Relaxed structures from a DFT study of one Sn atom on free-standing graphene with a divacancy

They can include metastable forms and reference structures, such as a clean host or a free molecule. Learned potentials proposed many of the starting structures, and made any amorphous part.

A slab (C70Sn), relaxed in r2SCAN+rVV10:
71
Lattice="14.7285 0 0 -7.3642 12.7552 0 0 0 14" pbc="T T F"
C 2.997 3.781 5.95
C 1.774 4.487 5.948
C 1.692 1.5 5.968
C 0.452 2.217 5.964
C 2.966 2.326 5.989
C 0.53 3.733 5.985
C 5.466 3.878 6.04
C 4.238 4.562 5.975
C 1.83 5.952 5.972
C 4.285 6.02 5.961
C 6.726 6.057 6.041
C 0.623 6.674 6.034
C 3.068 6.722 5.96
C 5.52 6.788 5.984
C 3.116 8.175 5.979
C 5.576 8.254 5.973
C 1.88 8.854 6.033
C 4.358 8.957 5.97
C 6.821 9.024 6
C 4.402 10.42 5.993
C 6.907 10.532 5.979
C 3.12 11.032 6.049
C 5.665 11.249 5.975
C 8.225 11.205 6.011
C 5.59 12.727 6.002
C 11.625 0.438 6.109
C 4.231 1.702 6.091
C 5.453 2.449 6.094
C 7.915 3.917 6.142
C -0.644 4.516 6.084
C 6.695 4.623 6.073
C -0.608 5.948 6.088
C 9.17 6.053 6.145
C -1.826 6.675 6.149
C 7.955 6.781 6.081
C 0.654 8.111 6.067
C 7.991 8.219 6.06
C -0.568 8.815 6.139
C 9.239 8.875 6.123
C -5.436 10.288 6.123
C 1.893 10.281 6.071
C 0.655 10.969 6.137
C 3.064 12.44 6.109
C 4.268 0.284 6.198
C 6.731 0.335 6.177
C 9.18 0.372 6.157
C 13.846 1.446 6.152
C 6.692 1.757 6.151
C 9.127 1.79 6.183
C 11.53 1.83 6.204
C 12.777 2.429 6.228
C 7.904 2.49 6.164
C 10.328 2.523 6.211
C -1.891 3.84 6.189
C 10.362 3.926 6.213
C 9.142 4.637 6.173
C 11.62 4.582 6.201
C -3.077 5.998 6.177
C 10.428 6.726 6.168
C -4.27 8.137 6.168
C -1.798 8.092 6.165
C -3.015 8.801 6.191
C -2.981 10.207 6.222
C -0.557 10.237 6.171
C -4.183 10.901 6.219
C -1.783 10.938 6.218
C -4.287 12.281 6.24
C -1.844 12.356 6.207
C 0.608 12.395 6.161
C -5.673 12.716 6.16
Sn 0.543 0.952 8.052

A slab (C70Sn), relaxed in r2SCAN+rVV10:
71
Lattice="14.7285 0 0 -7.3642 12.7552 0 0 0 14" pbc="T T F"
C 3.077 3.91 6.2
C 5.531 3.895 6.227
C 1.846 4.621 6.201
C 4.303 4.608 6.178
C 6.761 4.6 6.248
C 1.837 6.032 6.18
C 4.295 6.023 6.154
C 6.756 6.017 6.225
C 0.605 6.739 6.23
C 3.066 6.733 6.155
C 5.524 6.724 6.176
C 3.059 8.148 6.18
C 5.516 8.135 6.197
C 4.285 8.846 6.2
C 1.83 8.861 6.23
C 4.303 1.779 6.335
C 6.76 1.771 6.338
C 3.089 2.498 6.29
C 5.534 2.482 6.29
C 0.617 3.926 6.292
C 7.987 3.892 6.321
C -0.613 4.617 6.336
C -0.619 6.035 6.292
C 9.21 6.015 6.335
C -1.848 6.741 6.338
C 7.981 6.721 6.287
C 7.975 8.139 6.331
C 0.6 8.156 6.252
C 6.745 8.831 6.287
C -0.625 8.864 6.324
C 1.828 10.274 6.293
C 4.272 10.257 6.291
C 0.602 10.984 6.34
C 3.058 10.977 6.337
C 4.287 0.364 6.431
C 6.75 0.355 6.369
C 9.211 0.351 6.409
C 1.861 1.806 6.416
C 9.217 1.764 6.423
C 0.631 2.516 6.416
C 7.99 2.474 6.356
C -1.83 3.896 6.432
C 10.445 3.89 6.421
C 9.216 4.598 6.355
C 11.666 4.602 6.407
C -3.07 6.024 6.368
C 10.431 6.732 6.366
C -4.304 8.154 6.405
C -1.854 8.158 6.357
C -3.083 8.865 6.421
C 9.192 8.86 6.428
C 6.731 10.24 6.413
C -0.628 10.282 6.358
C 5.5 10.95 6.415
C -1.855 10.992 6.422
C -1.849 12.405 6.407
C 0.612 12.401 6.37
C 3.074 12.392 6.433
C 10.455 2.467 6.477
C -3.093 10.289 6.475
C 11.681 0.332 6.569
C 11.676 1.762 6.572
C 12.917 2.472 6.568
C -5.555 10.283 6.565
C -4.315 10.994 6.569
C -4.319 12.424 6.567
C 1.869 0.428 6.653
C -0.566 1.834 6.654
C 7.928 10.921 6.651
C 5.492 12.327 6.654
Sn -0.001 -0.001 7.846

A slab (C70Sn), relaxed in r2SCAN+rVV10:
71
Lattice="14.7285 0 0 -7.3642 12.7552 0 0 0 14" pbc="T T F"
C 4.318 4.614 6.535
C 1.839 6.048 6.54
C 4.296 6.022 6.503
C 3.066 6.735 6.503
C 3.096 3.934 6.602
C 5.547 3.897 6.597
C 6.775 4.593 6.611
C 1.864 4.651 6.618
C -0.625 6.048 6.647
C 6.762 6.006 6.6
C 0.6 6.749 6.584
C 5.523 6.708 6.561
C 3.044 8.141 6.557
C 0.586 8.163 6.611
C 4.265 8.821 6.642
C 1.815 8.859 6.614
C 6.775 1.772 6.745
C 5.555 2.489 6.698
C 8.001 3.884 6.696
C 0.642 3.971 6.743
C -0.608 4.634 6.711
C 9.23 4.586 6.727
C -3.07 6.026 6.744
C 9.216 6.004 6.711
C 7.985 6.707 6.671
C -1.855 6.751 6.698
C 5.497 8.104 6.657
C 7.969 8.121 6.744
C -1.869 8.17 6.722
C -0.64 8.871 6.695
C 1.807 10.266 6.722
C 6.754 0.358 6.784
C 4.329 1.798 6.808
C -0.525 1.879 6.85
C 3.126 2.537 6.776
C 8.007 2.469 6.757
C -1.824 3.904 6.8
C 10.46 3.877 6.799
C 11.672 4.604 6.784
C 10.431 6.729 6.751
C -4.311 8.151 6.794
C 6.719 8.783 6.786
C -3.099 8.879 6.801
C 9.186 8.851 6.823
C 4.235 10.217 6.819
C -0.645 10.286 6.76
C 0.587 10.983 6.757
C 3.032 10.957 6.842
C -1.845 12.413 6.847
C 0.608 12.398 6.792
C 9.207 0.342 6.859
C 4.306 0.384 6.935
C 9.23 1.756 6.857
C 10.476 2.45 6.897
C 12.935 2.479 6.901
C 0.668 2.584 6.899
C 6.693 10.17 6.94
C -5.574 10.276 6.918
C -3.115 10.306 6.895
C 7.885 10.874 6.876
C -1.869 11 6.852
C 11.702 1.737 7.029
C -4.34 11.02 7.028
C 3.055 12.372 6.959
C 1.926 1.88 7.056
C 5.435 10.875 7.097
C 11.654 0.298 7.19
C -4.293 12.46 7.173
Sn -0.001 0.004 7.497
C 1.98 0.551 7.464
C 5.382 12.211 7.49

A slab (C70Sn), relaxed in r2SCAN+rVV10:
71
Lattice="14.7285 0 0 -7.3642 12.7552 0 0 0 14" pbc="T T F"
Sn 0.001 0.002 6.513
C -0.516 1.99 6.543
C 7.881 10.768 6.514
C 12.934 2.513 6.834
C -5.571 10.244 6.812
C 0.663 2.609 6.949
C 6.699 10.146 6.905
C 11.711 1.752 6.979
C 9.185 8.834 7.042
C -4.349 11.004 6.975
C 11.684 0.312 7.089
C 1.902 1.871 7.106
C 10.481 2.457 7.112
C -1.823 3.922 7.069
C -4.309 8.146 7.141
C -3.097 8.873 7.143
C -3.119 10.299 7.105
C 5.459 10.883 7.062
C 5.473 12.267 7.131
C -4.323 12.443 7.104
C 9.212 0.343 7.211
C 4.291 0.373 7.204
C 1.888 0.486 7.159
C 9.237 1.757 7.205
C 10.458 3.883 7.153
C 0.632 3.978 7.223
C -0.61 4.649 7.191
C 9.228 4.585 7.242
C 11.67 4.61 7.157
C -3.069 6.029 7.216
C 9.216 6.001 7.244
C 10.43 6.727 7.209
C 7.971 8.106 7.157
C -1.867 8.17 7.24
C 6.728 8.777 7.18
C 4.244 10.211 7.213
C -1.875 10.999 7.202
C -1.851 12.412 7.22
C 3.07 12.382 7.182
C 6.751 0.356 7.259
C 4.315 1.792 7.29
C 6.772 1.77 7.305
C 3.116 2.543 7.257
C 8.007 2.467 7.282
C 8 3.883 7.306
C -0.624 6.057 7.297
C 7.985 6.699 7.276
C -1.855 6.755 7.253
C 4.267 8.813 7.338
C -0.639 8.873 7.299
C -0.646 10.288 7.272
C 1.813 10.27 7.327
C 0.589 10.985 7.289
C 3.046 10.963 7.256
C 0.61 12.4 7.252
C 5.548 2.485 7.353
C 3.093 3.941 7.377
C 5.543 3.895 7.413
C 1.857 4.65 7.391
C 6.774 4.59 7.386
C 6.762 6.003 7.382
C 5.526 6.708 7.436
C 0.6 6.753 7.395
C 3.045 8.138 7.43
C 5.504 8.106 7.354
C 0.588 8.166 7.381
C 1.818 8.86 7.393
C 4.316 4.618 7.452
C 1.835 6.048 7.455
C 4.297 6.024 7.487
C 3.065 6.733 7.486
